Relaxed crystal structures

NdGaC (C2/m), relaxed in r2SCAN:
{"group": "C2/m", "cell": {"a": 7.473, "b": 4.075, "c": 7.804, "beta": 104.59}, "sites": [["Nd", "4i", 0.0823, 0, 0.3009], ["Ga", "4i", 0.3336, 0, 0.9865], ["C", "4i", 0.4127, 0, 0.4595]]}

ScBC (Cmcm), relaxed in r2SCAN:
{"group": "Cmcm", "cell": {"a": 3.358, "b": 11.97, "c": 3.221}, "sites": [["Sc", "4c", 0, 0.1529, 0.25], ["B", "4c", 0, 0.4603, 0.25], ["C", "4c", 0, 0.3374, 0.25]]}

CaCoC (P21/c), relaxed in r2SCAN:
{"group": "P2_1/c", "cell": {"a": 5.255, "b": 6.181, "c": 6.284, "beta": 122.71}, "sites": [["Ca", "4e", 0.1461, 0.047, 0.3316], ["Co", "4e", 0.4586, 0.6278, 0.6125], ["C", "4e", 0.4478, 0.664, 0.3125]]}
